Relaxed structures from a DFT study of these cases:
- Hf on Ga's site near the interface of amorphous HfO2 on amorphous InGa3Zn2O8
- Hf on Ga's site with added H near the interface of amorphous HfO2 on amorphous InGa3Zn2O8

They can include metastable forms and reference structures, such as a clean host or a free molecule. Learned potentials proposed many of the starting structures, and made any amorphous part.

A periodic cell (Ga29HHf41In10O160Zn20, charge +2), relaxed in r2SCAN:
261
Lattice="11 0 0 0 11 0 0 0 25.96" pbc="T T T"
Ga 0.905 4.83 0.191
O 0.651 1.286 0.31
Ga 1.868 9.315 0.522
O 4.338 10.947 0.647
O 4.57 5.724 0.708
O 0.625 7.983 0.795
O 10.318 5.798 0.938
O 3.505 8.428 0.9
Zn 4.818 1.851 0.963
In 9.77 2.408 1.071
O 7.724 9.927 1.333
Zn 7.322 0.818 1.735
O 1.883 5.467 1.676
O 7.223 5.826 1.725
Zn 7.127 7.929 1.775
In 9.819 9.788 1.808
O 1.07 10.323 1.893
Ga 1.428 1.246 2.071
O 3.187 1.97 2.129
O 6.263 2.559 2.133
Zn 5.782 4.516 2.096
Ga 4.553 9.729 2.082
O 0.623 2.981 2.331
Ga 0.557 6.729 2.27
O 9.088 7.732 2.299
In 3.52 6.719 2.437
O 9.363 0.825 2.457
O 8.938 3.679 2.542
Ga 8.947 5.561 2.527
Zn 2.668 3.787 2.63
O 5.28 8.028 2.844
O 5.815 0.006 2.997
O 1.756 7.811 3.157
O 4.28 4.832 3.328
O 10.647 5.723 3.544
O 3.382 10.12 3.453
Zn 4.103 0.975 3.636
Zn 7.618 2.809 3.619
Ga 1.546 9.625 3.692
Ga 0.215 3.993 3.873
O 10.339 9.583 3.943
O 1.2 0.681 4.016
O 8.239 6.002 4.307
In 10.104 0.687 4.483
O 1.968 4.107 4.523
In 9.09 7.918 4.453
Ga 6.798 10.619 4.482
Ga 5.523 7.825 4.685
O 7.151 8.847 4.683
O 3.511 6.8 4.842
O 8.063 0.936 4.976
O 10.313 2.796 4.956
O 6.613 3.537 5.031
Ga 3.509 4.949 5.102
O 3.778 1.844 5.258
Ga 7.259 5.129 5.558
O 1.639 9.287 5.563
O 5.934 6.377 5.713
In 1.938 1.194 5.912
O 5.961 0.179 6.019
Ga 2.769 7.966 6.022
Zn 5.145 2.814 6.131
O 4.571 8.677 6.263
O 9.788 7.81 6.413
O 10.769 0.208 6.56
Ga 10.529 3.202 6.719
O 10.887 4.993 6.671
Zn 0.058 9.229 6.697
Ga 7.507 1.094 6.821
O 4.078 4.414 6.792
Ga 4.697 10.386 7.01
O 8.13 5.039 7.219
Ga 9.54 6.215 7.243
O 3.013 0.002 7.334
O 1.131 2.499 7.323
Zn 5.554 7.203 7.359
O 6.373 2.338 7.565
O 9.181 2.252 7.61
O 2.056 7.357 7.616
Zn 1.137 5.623 7.943
O 8.283 10.655 7.874
Ga 9.947 0.552 8.228
O 7.132 7.694 8.337
O 5.557 10.462 8.643
Ga 4.322 4.57 8.668
O 0.532 9.768 8.662
In 7.777 3.545 8.816
O 4.495 6.591 8.85
Ga 7.146 9.461 8.757
Zn 2.028 2.375 8.939
O 10.363 6.224 8.897
Ga 2.315 10.286 8.858
Zn 5.579 1.505 9.272
O 3.929 2.795 9.255
O 6.072 4.625 9.429
O 2.439 5.302 9.382
Ga 2.818 7.319 9.357
O 3.478 9.082 9.629
O 7.444 1.714 9.806
O 2.248 0.661 10.027
O 10.084 0.687 10.069
In 6.257 6.628 10.102
Ga 0.028 9.047 10.268
O 9.399 8.3 10.412
O 9.011 4.172 10.589
O 1.34 7.674 10.591
O 6.542 9.002 10.569
O 1.251 2.942 10.663
Hf 9.792 6.221 10.748
Ga 4.831 9.906 10.744
Ga 8.419 0.888 11.047
Ga 1.969 4.621 11.044
O 5.067 0.714 11.051
Zn 0.823 0.576 11.293
O 7.916 6.506 11.332
In 3.488 1.981 11.366
O 0.336 5.225 11.623
Ga 8.019 8.575 11.717
O 3.517 4.035 11.813
O 5.055 6.685 11.845
In 10.464 3.161 11.885
O 0.448 9.704 11.99
O 8.433 10.359 12.077
Zn 7.838 3.999 12.254
O 4.335 9.351 12.431
O 7.936 1.932 12.532
Ga 1.389 8.096 12.5
Ga 4.732 5.103 12.633
O 10.757 1.311 12.723
O 10.551 7.225 12.823
O 2.505 0.984 12.918
O 2.19 6.448 13.011
O 6.163 4.037 13.054
Zn 5.61 8.069 13.174
H 9.979 7.813 13.333
Zn 9.916 10.655 13.326
O 7.574 8.104 13.444
O 1.071 3.55 13.46
O 9.46 4.397 13.46
Zn 3.291 10.292 13.665
Hf 0.429 5.393 13.799
Hf 6.971 1.139 14.138
O 1.959 8.668 14.234
Hf 1.237 1.73 14.336
O 4.358 5.286 14.485
Zn 8.213 6.818 14.709
Hf 3.164 6.955 14.833
O 8.464 10.979 14.786
O 5.162 2.024 14.851
O 4.906 7.997 14.987
Hf 5.799 3.97 15.144
O 0.212 10.922 15.088
O 5.866 10.631 15.236
O 10.395 2.366 15.287
O 7.664 2.614 15.275
O 1.673 5.641 15.389
O 10.116 5.886 15.41
O 7.324 5.275 15.503
O 2.887 10.831 15.482
O 2.35 2.554 15.733
Hf 9.184 4.039 15.704
Hf 9.591 0.804 16.166
Hf 1.332 9.55 16.246
Hf 4.501 0.747 16.348
O 7.863 7.854 16.304
Hf 6.118 8.924 16.427
O 2.54 7.753 16.652
O 10.85 8.078 16.71
O 0.033 4.056 17.046
O 5.451 4.099 17.099
Hf 0.659 6.228 17.057
Hf 1.886 3.152 17.507
O 10.232 10.395 17.504
O 8.476 4.396 17.57
O 5.417 7.338 17.62
O 4.741 9.913 17.62
O 6.006 1.28 17.66
Hf 6.836 5.768 17.8
Hf 9.089 8.541 17.821
O 9.351 1.842 17.903
O 7.468 9.836 17.893
O 2.127 10.117 17.939
O 3.532 1.934 17.997
O 2.243 5.081 18.023
Hf 3.592 8.198 18.445
O 0.952 1.694 18.542
Hf 5.36 2.933 18.826
O 8.209 6.92 18.758
Hf 9.988 3.68 18.855
O 10.722 5.815 18.861
O 1.621 7.641 19.067
Hf 6.564 0.125 19.331
Hf 10.196 0.485 19.258
Hf 2.749 0.482 19.405
O 6.082 4.907 19.417
O 10.106 8.499 19.594
O 3.81 6.582 19.728
O 7.008 2.197 19.828
O 4.731 0.982 20.031
Hf 1.781 5.747 19.953
O 0.824 3.898 20.118
O 3.401 9.526 20.077
O 8.817 4.565 20.184
O 8.475 10.886 20.173
O 0.842 10.823 20.261
O 4.249 3.489 20.431
O 9.905 2.16 20.457
Hf 9.461 6.51 20.458
Hf 0.904 8.817 20.62
O 6.237 9.81 20.945
O 2.425 1.677 21.101
Hf 4.758 5.38 21.174
O 0.397 6.794 21.3
Hf 7.689 3.313 21.373
O 8.115 7.712 21.362
Hf 0.615 2.378 21.507
O 2.663 5.582 21.756
Hf 4.446 9.069 21.866
Hf 8.177 9.656 21.853
Hf 4.272 2.051 22.021
O 6.65 4.922 21.984
O 5.359 7.21 22.027
O 10.331 9.484 21.986
O 2.343 8.434 22.113
O 9.133 5.637 22.417
O 6.285 2.159 22.508
O 4.264 10.985 22.511
O 4.283 3.999 22.901
O 8.75 2.819 23.002
Hf 7.277 6.679 22.957
O 0.51 3.536 23.087
Hf 1.682 6.768 23.105
O 0.485 0.963 23.18
O 7.281 8.712 23.518
O 8.744 10.777 23.528
Hf 10.745 10.185 23.799
Hf 9.664 4.425 23.934
O 3.21 1.725 24.01
O 0.37 8.209 23.973
O 4.334 8.93 24.003
Hf 7.151 2.182 24.431
O 3.155 6.366 24.401
O 0.355 5.791 24.512
O 5.853 5.958 24.46
Hf 3.962 10.865 24.548
Hf 1.3 2.197 24.632
O 6.106 0.301 24.671
O 8.565 6.473 24.701
Hf 4.187 4.477 24.802
O 1.952 10.265 24.921
O 8.071 3.89 25.138
Hf 7.543 9.972 25.174
Hf 4.693 7.456 25.348
O 5.459 2.986 25.398
Hf 10.239 7.352 25.409
O 10.721 3.475 25.507
O 2.369 3.822 25.462
O 9.662 9.404 25.536
Zn 7.227 5.468 25.823
O 8.242 1.222 25.887
O 6.355 8.362 25.955

A periodic cell (Ga29HHf41In10O160Zn20, charge +2), relaxed in HSE06:
261
Lattice="11 0 0 0 11 0 0 0 25.96" pbc="T T T"
O 6.33 8.404 0.006
Ga 0.905 4.923 0.127
O 0.675 1.454 0.491
Ga 1.84 9.409 0.564
O 4.402 10.951 0.639
O 4.56 5.761 0.755
Zn 4.88 1.853 0.947
O 10.331 5.889 0.917
O 0.495 8.165 0.865
O 3.456 8.469 0.899
In 9.776 2.433 1.078
O 7.8 9.938 1.314
O 1.874 5.606 1.596
Zn 7.378 0.824 1.747
O 7.251 5.843 1.723
Zn 7.157 7.956 1.778
In 9.844 9.784 1.888
Zn 5.746 4.575 2.031
O 1.075 10.403 1.962
O 3.247 1.972 2.1
O 6.267 2.625 2.141
Ga 4.57 9.771 2.087
Ga 1.47 1.318 2.21
Zn 2.715 3.854 2.275
Ga 0.526 6.812 2.26
In 3.502 6.802 2.432
O 9.093 7.751 2.404
O 9.411 0.867 2.499
O 8.976 3.712 2.504
O 0.885 3.135 2.621
Ga 8.977 5.593 2.556
O 5.304 8.083 2.811
O 5.855 0.039 2.979
O 1.744 7.865 3.168
O 4.143 4.771 3.294
O 10.688 5.772 3.548
O 3.398 10.181 3.455
Zn 7.6 2.942 3.584
Zn 4.143 1.032 3.658
Ga 1.559 9.677 3.715
O 10.306 9.623 4.041
O 1.189 0.717 4.095
Ga 0.384 4.149 4.094
O 8.285 5.994 4.332
In 10.102 0.78 4.546
Ga 6.787 10.598 4.479
In 9.104 7.905 4.562
O 3.654 6.887 4.707
Ga 5.533 7.811 4.663
O 7.149 8.836 4.703
O 8.058 0.885 5.001
O 10.365 2.951 5.082
O 6.714 3.556 5.119
Ga 3.637 5.018 5.088
O 3.691 2.002 5.203
O 1.814 4.683 5.219
Ga 7.351 5.171 5.637
O 1.66 9.305 5.569
O 5.946 6.344 5.677
O 5.832 0.209 5.938
Ga 2.815 7.978 5.925
In 1.969 1.168 5.98
Zn 5.159 2.81 6.107
O 4.593 8.652 6.263
O 9.811 7.757 6.529
O 10.808 0.255 6.613
Zn 0.033 9.245 6.652
Ga 7.411 1.012 6.784
O 4.155 4.432 6.794
Ga 10.496 3.254 6.885
Ga 4.72 10.315 7.07
Zn 1.638 5.205 7.169
O 1.192 2.583 7.288
O 8.115 5.163 7.341
Zn 5.611 7.192 7.344
O 10.751 4.969 7.447
O 2.132 7.148 7.404
O 3.006 10.945 7.384
O 9.125 2.25 7.632
O 6.341 2.272 7.579
Ga 9.529 6.369 7.717
O 8.238 10.676 7.811
Ga 9.847 0.539 8.212
O 7.142 7.649 8.369
O 5.687 10.413 8.602
In 7.711 3.537 8.683
Ga 4.31 4.465 8.71
O 0.386 9.622 8.673
O 4.529 6.497 8.793
Ga 2.175 10.133 8.836
Zn 1.96 2.189 8.938
Ga 7.286 9.384 8.922
Zn 5.477 1.355 9.243
O 3.871 2.653 9.231
O 2.484 5.116 9.177
Ga 2.81 7.145 9.161
O 9.98 6.888 9.476
O 3.42 8.957 9.466
O 6.035 4.523 9.581
O 2.126 0.495 10.035
O 9.903 0.835 10.048
Ga 10.504 8.638 9.999
O 7.188 1.899 10.066
In 6.195 6.618 10.112
O 8.743 9.313 10.196
O 8.827 4.075 10.486
O 1.42 7.555 10.475
O 0.97 2.764 10.557
O 6.226 8.839 10.63
H 1.035 6.662 10.694
Ga 1.846 4.349 10.752
Ga 4.606 9.726 10.782
O 4.922 0.524 10.995
Ga 8.284 0.779 11
Zn 0.57 0.341 11.106
Hf 9.514 5.816 11.288
O 7.865 6.838 11.309
In 3.411 1.817 11.358
O 0.515 5.355 11.37
Zn 7.139 3.363 11.514
O 3.353 3.885 11.696
O 0.055 9.448 11.736
O 4.984 6.53 11.824
Ga 7.735 8.701 11.788
In 10.241 2.893 11.953
O 7.884 10.541 12.326
O 4.09 9.157 12.442
O 8.232 1.986 12.514
Ga 4.536 4.966 12.546
Ga 1.048 8.074 12.601
O 10.827 1.036 12.735
O 10.42 7.094 12.819
O 5.966 3.846 12.885
O 2.591 0.913 12.989
O 9.558 4.598 13.018
O 2.131 6.554 13.024
Zn 5.466 7.918 13.152
Zn 9.823 10.424 13.166
O 0.988 3.493 13.255
O 7.389 8.12 13.527
Hf 0.469 5.383 13.655
Zn 3.223 10.192 13.719
Hf 7.199 0.874 14.115
Hf 1.269 1.759 14.252
O 1.744 8.693 14.279
O 4.314 5.244 14.418
Zn 8.356 6.805 14.591
O 5.418 1.935 14.815
Hf 3.089 6.956 14.808
O 8.724 10.712 14.774
Hf 5.768 3.947 14.995
O 4.832 7.951 15.006
O 10.516 2.466 15.211
O 7.445 5.023 15.17
O 6.027 10.544 15.237
O 0.43 0.095 15.279
O 1.681 5.56 15.339
O 10.144 5.752 15.334
O 8.02 2.186 15.38
O 2.484 2.526 15.62
O 3.069 10.63 15.58
Hf 9.179 3.982 15.751
Hf 9.684 0.874 16.092
Hf 4.627 0.687 16.289
Hf 1.312 9.545 16.284
O 7.823 7.571 16.362
Hf 6.151 8.803 16.394
O 2.502 7.685 16.659
O 10.835 8.007 16.703
O 5.585 4.082 17.004
Hf 0.663 6.151 16.991
O 0.066 4.029 17.077
Hf 1.947 3.108 17.388
O 10.209 10.365 17.479
O 6.067 1.257 17.643
O 8.503 4.417 17.558
O 5.407 7.291 17.623
O 4.85 9.88 17.634
Hf 6.857 5.772 17.803
Hf 9.106 8.475 17.806
O 7.486 9.728 17.837
O 3.602 1.921 17.924
O 9.477 1.871 17.881
O 2.248 5.013 18.016
O 2.177 10.042 17.981
Hf 3.597 8.199 18.43
O 1.067 1.679 18.505
Hf 5.399 2.914 18.772
O 8.214 6.892 18.821
Hf 10.065 3.68 18.891
O 10.762 5.805 18.868
O 1.652 7.641 19.106
Hf 10.213 0.468 19.21
Hf 6.556 0.058 19.255
Hf 2.772 0.486 19.363
O 6.101 4.888 19.396
O 10.116 8.472 19.579
O 3.817 6.548 19.691
O 7.013 2.182 19.813
Hf 1.792 5.738 19.928
O 4.746 0.977 19.994
O 3.464 9.522 20.074
O 8.476 10.852 20.095
O 0.809 3.903 20.202
O 8.86 4.548 20.207
O 0.855 10.822 20.239
O 9.972 2.118 20.433
O 4.298 3.477 20.405
Hf 9.477 6.509 20.471
Hf 0.906 8.818 20.601
O 6.243 9.806 20.916
O 2.444 1.656 21.102
Hf 4.759 5.386 21.141
Hf 7.654 3.332 21.34
O 0.411 6.806 21.316
O 8.141 7.722 21.389
Hf 0.642 2.342 21.529
O 2.68 5.607 21.74
Hf 8.159 9.675 21.818
Hf 4.463 9.092 21.86
Hf 4.293 2.052 21.983
O 6.646 4.956 21.97
O 5.343 7.22 22.018
O 10.32 9.492 21.971
O 2.357 8.466 22.093
O 4.305 0.006 22.526
O 6.292 2.19 22.515
O 9.126 5.663 22.455
O 8.771 2.819 22.937
O 4.275 3.998 22.877
Hf 7.259 6.711 22.957
O 0.558 3.502 23.134
Hf 1.713 6.812 23.076
O 0.477 0.982 23.25
O 7.199 8.766 23.472
O 8.714 10.8 23.49
Hf 10.711 10.2 23.768
Hf 9.721 4.384 23.863
O 3.224 1.757 24.029
O 0.451 8.271 24
O 4.285 8.952 24.024
Hf 7.17 2.218 24.416
O 3.159 6.364 24.41
O 0.352 5.835 24.466
O 5.835 5.981 24.486
Hf 3.986 10.897 24.556
O 6.138 0.348 24.688
Hf 1.336 2.19 24.704
O 8.522 6.661 24.714
Hf 4.205 4.498 24.756
O 8.091 3.966 25.034
O 1.954 10.419 25.007
Hf 7.545 9.963 25.144
O 5.489 3.034 25.393
Hf 10.248 7.404 25.374
Hf 4.672 7.486 25.365
O 10.734 3.532 25.537
O 2.394 3.847 25.525
O 9.638 9.436 25.463
Zn 7.295 5.528 25.807
O 8.263 1.316 25.914

A periodic cell (Ga30Hf40In10O160Zn20), relaxed in r2SCAN:
260
Lattice="11 0 0 0 11 0 0 0 25.96" pbc="T T T"
O 6.252 8.383 0.001
Ga 0.86 4.88 0.13
O 0.64 1.438 0.512
Ga 1.802 9.395 0.565
O 4.356 10.945 0.65
O 4.508 5.722 0.786
O 10.279 5.855 0.919
O 0.421 8.174 0.86
O 3.41 8.448 0.912
Zn 4.846 1.841 0.954
In 9.718 2.421 1.061
O 7.725 9.935 1.297
O 1.831 5.606 1.588
Zn 7.314 0.818 1.715
O 7.192 5.825 1.712
Zn 7.099 7.945 1.757
In 9.81 9.781 1.825
O 1.08 10.404 1.963
O 3.236 1.986 2.129
O 6.235 2.629 2.128
Zn 5.691 4.561 2.065
Ga 4.535 9.777 2.102
Ga 1.457 1.324 2.22
Ga 0.481 6.812 2.241
Zn 2.702 3.872 2.302
O 9.03 7.75 2.352
O 9.367 0.848 2.463
O 8.927 3.687 2.52
Ga 8.914 5.569 2.538
In 3.458 6.806 2.477
O 0.858 3.161 2.595
O 5.278 8.09 2.817
O 5.809 0.067 2.988
O 1.687 7.864 3.167
O 4.088 4.808 3.359
O 10.617 5.801 3.542
O 3.379 10.171 3.492
Zn 7.568 2.862 3.607
Zn 4.09 1.036 3.724
Ga 1.518 9.678 3.728
O 10.319 9.629 3.983
O 1.19 0.748 4.093
Ga 0.326 4.169 4.058
O 8.21 5.99 4.301
In 10.096 0.792 4.505
In 9.087 7.909 4.495
Ga 6.771 10.641 4.48
Ga 5.51 7.862 4.679
O 7.143 8.875 4.689
O 3.601 6.955 4.759
O 8.039 0.966 4.942
O 10.307 2.967 5.032
O 6.594 3.529 5.077
O 3.615 2.058 5.234
O 1.718 4.801 5.199
Ga 3.576 5.084 5.175
Ga 7.245 5.138 5.572
O 1.657 9.343 5.589
O 5.91 6.383 5.667
O 5.85 0.26 5.952
Ga 2.863 8.081 6.023
In 1.912 1.192 6.061
Zn 5.057 2.864 6.192
O 4.646 8.69 6.303
O 9.841 7.784 6.421
O 10.82 0.294 6.551
Zn 0.024 9.278 6.657
Ga 7.465 1.09 6.778
Ga 10.395 3.318 6.835
O 4.141 4.528 6.855
Zn 1.187 5.69 6.885
Ga 4.771 10.357 7.115
O 1.042 2.622 7.324
O 10.487 5.072 7.308
O 7.914 5.153 7.308
Zn 5.694 7.164 7.389
O 3.055 10.978 7.397
O 2.125 7.233 7.488
O 9.054 2.245 7.575
O 6.304 2.287 7.583
Ga 9.151 6.567 7.654
O 8.316 10.694 7.742
Ga 9.927 0.545 8.215
O 7.433 7.632 8.168
O 0.378 9.751 8.628
O 5.794 10.36 8.61
In 7.667 3.564 8.708
Ga 4.206 4.632 8.833
O 4.586 6.633 8.84
Ga 7.447 9.371 8.846
Ga 2.188 10.278 8.893
Zn 1.769 2.674 9.025
O 3.779 2.803 9.143
Zn 5.445 1.486 9.198
O 10.09 6.917 9.242
Ga 2.754 7.228 9.335
O 3.421 9.046 9.469
O 5.999 4.56 9.651
O 2.546 5.37 9.654
O 1.91 0.718 9.945
O 9.902 0.965 10.031
Ga 10.681 8.609 9.982
O 7.155 1.987 10.102
O 8.916 9.341 10.138
In 6.31 6.593 10.193
O 8.866 4.111 10.45
O 6.404 8.764 10.469
O 1.315 7.767 10.55
Ga 4.806 9.77 10.623
O 4.769 0.592 10.746
Ga 9.567 5.831 10.669
O 1.167 3.084 10.787
Ga 8.298 0.864 11.011
Zn 0.472 0.377 11.136
In 3.279 1.921 11.198
O 8.134 6.802 11.209
Ga 1.881 4.781 11.362
Zn 7.248 3.435 11.567
O 10.991 5.259 11.679
Ga 7.93 8.751 11.682
O 3.522 3.907 11.794
O 0.076 9.538 11.839
O 5.087 6.601 11.887
In 10.291 3.095 12.025
O 7.651 10.635 12.216
O 4.446 9.252 12.339
O 8.363 2.043 12.499
Ga 4.744 4.978 12.528
Ga 1.137 7.977 12.451
O 10.971 1.222 12.816
O 2.109 6.266 12.808
O 2.797 0.864 12.924
O 6.263 4.071 13.006
Zn 5.675 7.998 13.172
O 1.232 3.639 13.386
O 10.585 7.354 13.385
O 7.575 8.216 13.389
Zn 10.367 10.336 13.457
Zn 3.444 10.149 13.602
O 9.673 4.172 13.804
Hf 0.249 5.464 13.856
O 2.087 8.561 14.047
Hf 7.413 0.764 14.072
Hf 1.551 1.857 14.108
O 4.304 5.193 14.384
Zn 8.923 7.411 14.506
O 5.723 1.976 14.713
Hf 3.177 6.874 14.687
O 8.918 10.633 14.724
Hf 5.739 3.97 15.049
O 4.914 7.902 14.961
O 0.522 10.743 15.044
O 8.466 2.098 15.337
O 6.119 10.567 15.255
O 1.663 5.63 15.357
O 3.034 2.381 15.495
O 3.297 10.518 15.504
O 7.325 5.026 15.614
O 10.078 5.913 15.614
O 0.406 2.127 15.783
Hf 9.13 4.052 15.802
Hf 9.931 0.804 16.102
Hf 4.596 0.925 16.099
O 7.963 7.84 16.143
Hf 1.573 9.415 16.133
Hf 6.174 8.813 16.392
O 2.705 7.628 16.594
O 10.996 8.073 16.704
O 5.407 3.925 17.046
Hf 1.832 2.949 17.14
O 10.961 4.08 17.051
Hf 0.684 6.167 17.062
O 10.108 10.346 17.502
O 5.948 1.176 17.598
O 5.49 7.15 17.55
O 8.451 4.237 17.734
Hf 9.136 8.455 17.727
Hf 6.854 5.582 17.8
O 3.494 1.831 17.884
O 9.521 1.798 17.884
O 4.937 9.685 17.888
O 7.488 9.656 17.882
O 2.145 10.067 17.881
O 2.185 4.785 18.013
Hf 3.697 8.046 18.412
O 1.048 1.765 18.577
O 8.243 6.811 18.684
Hf 5.271 2.804 18.79
Hf 10.069 3.613 18.898
O 10.765 5.731 18.91
O 1.667 7.483 18.985
Hf 6.401 10.899 19.18
Hf 10.067 0.387 19.25
Hf 2.668 0.466 19.305
O 6.106 4.717 19.442
O 10.138 8.4 19.538
O 3.852 6.418 19.655
O 6.915 2.064 19.781
Hf 1.788 5.588 19.909
O 4.624 0.905 19.985
O 3.268 9.388 20.078
O 8.346 10.774 20.096
O 0.774 10.751 20.177
O 8.884 4.502 20.289
O 4.171 3.419 20.419
O 0.736 3.877 20.352
Hf 9.464 6.484 20.443
O 9.872 2.048 20.459
Hf 0.972 8.738 20.487
O 6.119 9.709 20.896
O 2.36 1.555 21.144
Hf 7.593 3.248 21.248
Hf 4.746 5.302 21.162
O 0.408 6.771 21.276
O 8.04 7.657 21.318
Hf 0.566 2.259 21.536
O 2.668 5.585 21.739
Hf 8.065 9.608 21.781
Hf 4.365 9.025 21.856
O 10.231 9.44 21.916
Hf 4.211 1.983 21.976
O 6.636 4.891 21.992
O 5.273 7.156 22.024
O 2.282 8.433 22.137
O 6.225 2.129 22.487
O 9.132 5.723 22.515
O 4.242 10.941 22.524
O 8.714 2.78 22.891
O 4.234 3.947 22.886
Hf 7.219 6.667 22.955
Hf 1.642 6.76 23.059
O 0.53 3.434 23.152
O 0.401 0.923 23.269
O 7.118 8.716 23.452
O 8.624 10.758 23.454
Hf 10.613 10.138 23.704
Hf 9.693 4.317 23.813
O 3.184 1.715 24.026
O 0.369 8.225 23.985
O 4.225 8.9 24.032
Hf 7.122 2.189 24.37
O 3.089 6.316 24.419
O 0.293 5.792 24.472
O 5.771 5.934 24.491
Hf 3.946 10.852 24.556
O 6.083 0.314 24.674
Hf 1.294 2.125 24.708
Hf 4.152 4.451 24.758
O 8.409 6.707 24.766
O 8.048 3.95 24.993
O 1.924 10.403 25.008
Hf 7.477 9.919 25.122
O 5.453 2.995 25.38
Hf 4.602 7.436 25.373
Hf 10.176 7.364 25.368
O 9.57 9.42 25.448
O 10.679 3.499 25.522
O 2.346 3.795 25.538
Zn 7.231 5.479 25.803
O 8.212 1.299 25.883
